Relaxed structures from a DFT study of NH2 adsorbed on bare In0.5Ga0.5As(110)

They can include metastable forms and reference structures, such as a clean host or a free molecule. Learned potentials proposed many of the starting structures, and made any amorphous part.

A slab (As30Ga15H2In15N, net moment 1 μB), relaxed in r2SCAN+rVV10 with the first 24 atoms held:
63
Lattice="10.1604 0 0 -0.0606 14.3474 0 0 0 26" pbc="T T F"
As 9.29 2.441 5
As 2.495 7.223 5.001
As 5.863 12.005 5.002
As 2.868 0.101 5.187
As 6.235 4.884 5.186
As 9.6 9.665 5.185
In 0.324 0.246 5.726
In 3.692 5.027 5.726
In 7.057 9.808 5.729
Ga 7.025 2.679 5.833
Ga 0.23 7.46 5.834
Ga 3.598 12.243 5.835
As 5.894 1.146 7.337
In 0.028 3.471 7.277
As 9.26 5.927 7.338
In 3.393 8.253 7.279
As 2.467 10.711 7.339
In 6.761 13.036 7.279
Ga 3.418 1.101 7.382
Ga 6.785 5.884 7.382
Ga -0.008 10.668 7.379
As 2.648 3.445 7.492
As 6.013 8.226 7.495
As 9.381 13.01 7.493
As 5.923 4.766 9.432
As 9.292 9.537 9.427
As 2.499 14.334 9.442
In 6.841 2.315 9.49
As 9.466 2.259 9.511
Ga 3.44 4.681 9.497
As 2.674 7.048 9.535
In 0.048 7.077 9.495
Ga 6.806 9.471 9.489
As 6.051 11.842 9.54
In 3.427 11.879 9.482
Ga 0.02 14.248 9.484
Ga 0.102 3.466 11.53
As 2.561 3.515 11.512
As 5.909 8.273 11.46
As 9.257 13.067 11.461
As 6.103 1.054 11.629
As 9.423 5.787 11.644
Ga 3.444 8.241 11.582
As 2.648 10.585 11.624
Ga 6.777 13.048 11.603
In 3.484 1.048 11.693
In 6.789 5.794 11.712
In 0.019 10.614 11.679
Ga 0.328 7.388 13.124
Ga 3.719 12.14 13.145
In 0.413 0.123 13.243
In 7.037 9.791 13.219
In 3.665 5.073 13.286
As 9.254 2.351 13.468
Ga 6.635 2.381 13.656
As 2.66 7.416 13.778
As 6.057 12.129 13.784
As 6.117 4.733 14.014
As 9.501 9.434 13.958
As 2.791 14.207 14.007
H 6.295 0.376 15.09
N 6.047 1.358 15.075
H 6.142 1.746 16.004

A slab (As30Ga15H2In15N, net moment 1 μB), relaxed in r2SCAN+rVV10 with the first 24 atoms held:
63
Lattice="10.1604 0 0 -0.0606 14.3474 0 0 0 26" pbc="T T F"
As 9.29 2.441 5
As 2.495 7.223 5.001
As 5.863 12.005 5.002
As 2.868 0.101 5.187
As 6.235 4.884 5.186
As 9.6 9.665 5.185
In 0.324 0.246 5.726
In 3.692 5.027 5.726
In 7.057 9.808 5.729
Ga 7.025 2.679 5.833
Ga 0.23 7.46 5.834
Ga 3.598 12.243 5.835
As 5.894 1.146 7.337
In 0.028 3.471 7.277
As 9.26 5.927 7.338
In 3.393 8.253 7.279
As 2.467 10.711 7.339
In 6.761 13.036 7.279
Ga 3.418 1.101 7.382
Ga 6.785 5.884 7.382
Ga -0.008 10.668 7.379
As 2.648 3.445 7.492
As 6.013 8.226 7.495
As 9.381 13.01 7.493
As 5.915 4.739 9.399
As 9.288 9.555 9.438
As 2.506 14.343 9.45
In 6.857 2.291 9.494
As 9.476 2.264 9.526
Ga 3.436 4.688 9.48
As 2.661 7.049 9.53
In 0.034 7.091 9.494
Ga 6.803 9.475 9.485
As 6.05 11.842 9.543
In 3.425 11.884 9.482
Ga 0.017 14.246 9.501
As 2.524 3.5 11.45
As 5.887 8.28 11.461
As 9.27 13.113 11.514
As 6.117 1.054 11.644
Ga 0.051 3.429 11.593
In 6.79 5.821 11.636
As 9.417 5.783 11.635
Ga 3.423 8.248 11.57
As 2.629 10.585 11.618
Ga 6.79 13.038 11.609
In 3.496 1.053 11.712
In 0.002 10.65 11.693
Ga 0.284 7.398 13.12
Ga 3.722 12.134 13.13
In 3.518 5.095 13.232
In 7.016 9.809 13.213
In 0.35 0.266 13.288
Ga 7.216 2.059 13.621
As 5.972 4.386 13.683
As 9.575 2.625 13.803
As 2.626 7.442 13.783
As 6.049 12.138 13.796
As 9.477 9.442 13.96
As 2.759 14.186 13.975
N 6.711 1.044 15.079
H 5.734 0.793 15.165
H 7.066 1.324 15.984

A slab (As30Ga15H2In15N, net moment 1 μB), relaxed in r2SCAN+rVV10 with the first 24 atoms held:
63
Lattice="10.1604 0 0 -0.0606 14.3474 0 0 0 26" pbc="T T F"
As 9.29 2.441 5
As 2.495 7.223 5.001
As 5.863 12.005 5.002
As 2.868 0.101 5.187
As 6.235 4.884 5.186
As 9.6 9.665 5.185
In 0.324 0.246 5.726
In 3.692 5.027 5.726
In 7.057 9.808 5.729
Ga 7.025 2.679 5.833
Ga 0.23 7.46 5.834
Ga 3.598 12.243 5.835
As 5.894 1.146 7.337
In 0.028 3.471 7.277
As 9.26 5.927 7.338
In 3.393 8.253 7.279
As 2.467 10.711 7.339
In 6.761 13.036 7.279
Ga 3.418 1.101 7.382
Ga 6.785 5.884 7.382
Ga -0.008 10.668 7.379
As 2.648 3.445 7.492
As 6.013 8.226 7.495
As 9.381 13.01 7.493
As 5.927 4.768 9.439
As 9.303 9.56 9.442
As 2.486 14.312 9.418
As 9.448 2.246 9.492
In 6.822 2.305 9.486
Ga 3.443 4.689 9.487
In 0.05 7.097 9.493
As 2.677 7.056 9.544
Ga 6.819 9.477 9.484
As 6.059 11.841 9.542
In 3.432 11.861 9.495
Ga 0.015 14.232 9.507
Ga 0.105 3.481 11.449
As 2.552 3.491 11.473
As 5.912 8.311 11.483
As 5.988 0.98 11.585
Ga 3.445 8.261 11.591
Ga 6.865 13.016 11.596
As 9.319 13.184 11.561
In 3.337 0.983 11.712
In 6.805 5.85 11.693
As 9.438 5.802 11.657
As 2.653 10.606 11.66
In 0.013 10.698 11.679
Ga 6.934 2.594 13.089
Ga 0.357 7.413 13.125
In 7.071 9.828 13.238
Ga 3.762 12.169 13.173
In 3.609 5.035 13.257
As 9.36 2.308 13.427
As 2.691 7.399 13.786
As 6.106 12.168 13.793
In 0.134 14.077 13.895
As 6.096 4.659 13.981
As 9.536 9.457 13.956
As 2.798 14.202 14.031
N 9.923 3.533 14.744
H 9.335 4.362 14.7
H 9.776 3.125 15.662
